Relaxed point defects in Mg2ScSbO6 (R3)

Each is one defect in a periodic cell, named by the atoms that it adds and removes. Nearby atoms may have rearranged, and its site needn't be the most stable one. Unless it was free, the lattice is the bulk crystal's, which may come from another functional.

One Sc vacancy (Mg16O48Sb8Sc7, net moment 1 μB), relaxed in r2SCAN+rVV10:
79
Lattice="5.1944 8.997 0 5.1944 -8.997 0 0 5.998 -9.3284" pbc="T T T"
Mg 7.775 1.479 -9.326
Mg 5.204 -3.012 -9.054
Sb 2.626 7.476 -8.858
Sb 7.787 7.496 -8.863
Sb 5.209 3.007 -8.832
Sb 5.18 11.968 -8.827
O 4.274 -1.566 -7.977
O 9.629 4.464 -7.953
O 1.728 6.067 -7.957
O 4.191 1.614 -7.874
O 1.708 2.832 -7.85
O 6.909 2.835 -7.868
O 4.468 4.558 -7.893
O 6.805 6.078 -7.907
O 4.35 7.339 -7.914
O 7.047 9.062 -7.895
O 4.193 10.526 -7.892
O 7.051 0.002 -7.844
Mg 5.129 -0.016 -7.195
Mg 2.586 4.534 -7.118
Mg 5.189 8.962 -7.079
Mg 7.944 4.584 -7.018
Sc 2.567 1.481 -6.434
Sc 7.81 1.486 -6.426
Sc 5.242 5.964 -6.423
O 5.75 -3.114 -5.691
O 3.751 -0.084 -5.52
O 5.966 1.143 -5.493
O 8.509 3.102 -5.462
O 3.278 3.16 -5.479
O 6.19 4.457 -5.485
O 1.018 4.629 -5.48
O 3.392 5.784 -5.476
O 5.949 7.661 -5.496
O 3.656 8.973 -5.483
O 5.963 10.326 -5.493
O 8.431 5.761 -5.447
Mg 5.187 2.977 -4.703
Mg 7.809 7.427 -4.707
Mg 10.319 2.986 -4.643
Mg 2.703 7.436 -4.607
Sb 7.757 4.492 -4.164
Sb 5.215 8.984 -4.174
Sb 5.085 0.086 -4.059
Sb 2.67 4.497 -4.105
O 4.238 -1.446 -3.258
O 1.753 -0.15 -3.257
O 6.858 -0.238 -3.326
O 1.585 3.11 -3.251
O 4.298 -4.684 -3.212
O 7.088 -2.944 -3.213
O 9.668 1.535 -3.223
O 4.382 1.641 -3.232
O 6.772 3.036 -3.244
O 4.364 4.342 -3.201
O 7.05 6.041 -3.151
O 4.217 7.582 -3.208
Mg 5.196 -3.037 -2.413
Mg 2.529 1.515 -2.376
Mg 7.796 1.474 -2.428
Mg 5.211 6.006 -2.373
Sc 5.155 -6.03 -1.705
Sc 2.557 -1.498 -1.711
Sc 7.835 -1.53 -1.667
Sc 5.21 3.012 -1.701
O 3.404 0.186 -0.913
O 8.541 0.166 -0.862
O 6.253 1.478 -0.877
O 8.506 2.842 -0.888
O 3.664 5.934 -0.874
O 5.932 -4.356 -0.812
O 3.675 -2.967 -0.823
O 5.989 -1.695 -0.839
O 1.072 1.507 -0.839
O 3.368 2.83 -0.836
O 5.959 4.649 -0.805
O 5.971 7.3 -0.815
Mg 2.606 -4.483 -0.019
Mg 5.202 -0.014 -0.014
